Relaxed crystal structures

Ti16Si32N (Pmm2), no spin, relaxed in r2SCAN:
{"group": "Pmm2", "cell": {"a": 7.027, "b": 7.188, "c": 13.65}, "sites": [["Ti", "1a", 0, 0, 0], ["Ti", "1b", 0, 0.5, 0.0011], ["Ti", "1c", 0.5, 0, 0.0019], ["Ti", "1d", 0.5, 0.5, 0.0006], ["Ti", "2e", 0.2503, 0, 0.5067], ["Ti", "2f", 0.2515, 0.5, 0.5058], ["Ti", "2g", 0, 0.2717, 0.2127], ["Ti", "2h", 0.5, 0.2423, 0.2115], ["Ti", "4i", 0.2503, 0.25, 0.71], ["Si", "1a", 0, 0, 0.3659], ["Si", "1a", 0, 0, 0.666], ["Si", "1b", 0, 0.5, 0.3615], ["Si", "1b", 0, 0.5, 0.6654], ["Si", "1c", 0.5, 0, 0.3602], ["Si", "1c", 0.5, 0, 0.6649], ["Si", "1d", 0.5, 0.5, 0.3568], ["Si", "1d", 0.5, 0.5, 0.6652], ["Si", "2e", 0.2505, 0, 0.1626], ["Si", "2e", 0.2511, 0, 0.8554], ["Si", "2f", 0.2498, 0.5, 0.8547], ["Si", "2f", 0.2592, 0.5, 0.1641], ["Si", "2g", 0, 0.2501, 0.5508], ["Si", "2g", 0, 0.2504, 0.856], ["Si", "2h", 0.5, 0.2503, 0.55], ["Si", "2h", 0.5, 0.2503, 0.8557], ["Si", "4i", 0.2497, 0.2487, 0.3583], ["Si", "4i", 0.255, 0.256, 0.0461], ["N", "1a", 0, 0, 0.1575]]}

Ti16Ga8Ge16Si8B (Pmm2), no spin, relaxed in r2SCAN:
{"group": "Pmm2", "cell": {"a": 7.362, "b": 7.277, "c": 14.059}, "sites": [["Ti", "2g", 0, 0.2496, 0.1079], ["Ti", "2h", 0.5, 0.2504, 0.1032], ["Ti", "4i", 0.2492, 0.25, 0.901], ["Ti", "1a", 0, 0, 0.6048], ["Ti", "1b", 0, 0.5, 0.6058], ["Ti", "1c", 0.5, 0, 0.608], ["Ti", "1d", 0.5, 0.5, 0.6079], ["Ti", "2e", 0.2837, 0, 0.3996], ["Ti", "2f", 0.2527, 0.5, 0.3999], ["Ge", "2g", 0, 0.2621, 0.4427], ["Ge", "2h", 0.5, 0.2627, 0.4437], ["Ge", "4i", 0.2523, 0.251, 0.5743], ["Ga", "2g", 0, 0.2494, 0.755], ["Ga", "2h", 0.5, 0.2503, 0.7564], ["Ga", "4i", 0.2543, 0.2523, 0.2508], ["Ge", "1a", 0, 0, 0.9375], ["Ge", "1b", 0, 0.5, 0.9386], ["Ge", "1c", 0.5, 0, 0.9374], ["Ge", "1d", 0.5, 0.5, 0.9383], ["Ge", "2e", 0.2499, 0, 0.0675], ["Ge", "2f", 0.2493, 0.5, 0.0692], ["Si", "1a", 0, 0, 0.2516], ["Si", "1b", 0, 0.5, 0.2537], ["Si", "1c", 0.5, 0, 0.2477], ["Si", "1d", 0.5, 0.5, 0.2522], ["Si", "2e", 0.2503, 0, 0.7539], ["Si", "2f", 0.2493, 0.5, 0.7548], ["B", "1a", 0, 0, 0.3968]]}

Ti2GaGe2Si (Pmma), no spin, relaxed in r2SCAN:
{"group": "Pmma", "cell": {"a": 3.642, "b": 3.631, "c": 14.018}, "sites": [["Ti", "2e", 0.25, 0, 0.1027], ["Ti", "2f", 0.25, 0.5, 0.6016], ["Ge", "2e", 0.25, 0, 0.4343], ["Ga", "2e", 0.25, 0, 0.7506], ["Ge", "2f", 0.25, 0.5, 0.9342], ["Si", "2f", 0.25, 0.5, 0.2511]]}

Ti16Ga8Ge16Si8H (Pmm2), no spin, relaxed in r2SCAN:
{"group": "Pmm2", "cell": {"a": 7.283, "b": 7.262, "c": 14.099}, "sites": [["Ti", "2g", 0, 0.2521, 0.1016], ["Ti", "2h", 0.5, 0.2497, 0.1027], ["Ti", "4i", 0.25, 0.2502, 0.8973], ["Ti", "1a", 0, 0, 0.6033], ["Ti", "1b", 0, 0.5, 0.6035], ["Ti", "1c", 0.5, 0, 0.6033], ["Ti", "1d", 0.5, 0.5, 0.603], ["Ti", "2e", 0.2482, 0, 0.3978], ["Ti", "2f", 0.2503, 0.5, 0.3973], ["Ge", "2g", 0, 0.257, 0.4423], ["Ge", "2h", 0.5, 0.2492, 0.4353], ["Ge", "4i", 0.2517, 0.2499, 0.5686], ["Ga", "2g", 0, 0.2502, 0.7515], ["Ga", "2h", 0.5, 0.2502, 0.7516], ["Ga", "4i", 0.2505, 0.2506, 0.2486], ["Ge", "1a", 0, 0, 0.9325], ["Ge", "1b", 0, 0.5, 0.9347], ["Ge", "1c", 0.5, 0, 0.9324], ["Ge", "1d", 0.5, 0.5, 0.9348], ["Ge", "2e", 0.2505, 0, 0.0627], ["Ge", "2f", 0.2511, 0.5, 0.0658], ["Si", "1a", 0, 0, 0.235], ["Si", "1b", 0, 0.5, 0.251], ["Si", "1c", 0.5, 0, 0.2496], ["Si", "1d", 0.5, 0.5, 0.2498], ["Si", "2e", 0.25, 0, 0.7498], ["Si", "2f", 0.2501, 0.5, 0.7503], ["H", "1a", 0, 0, 0.3501]]}
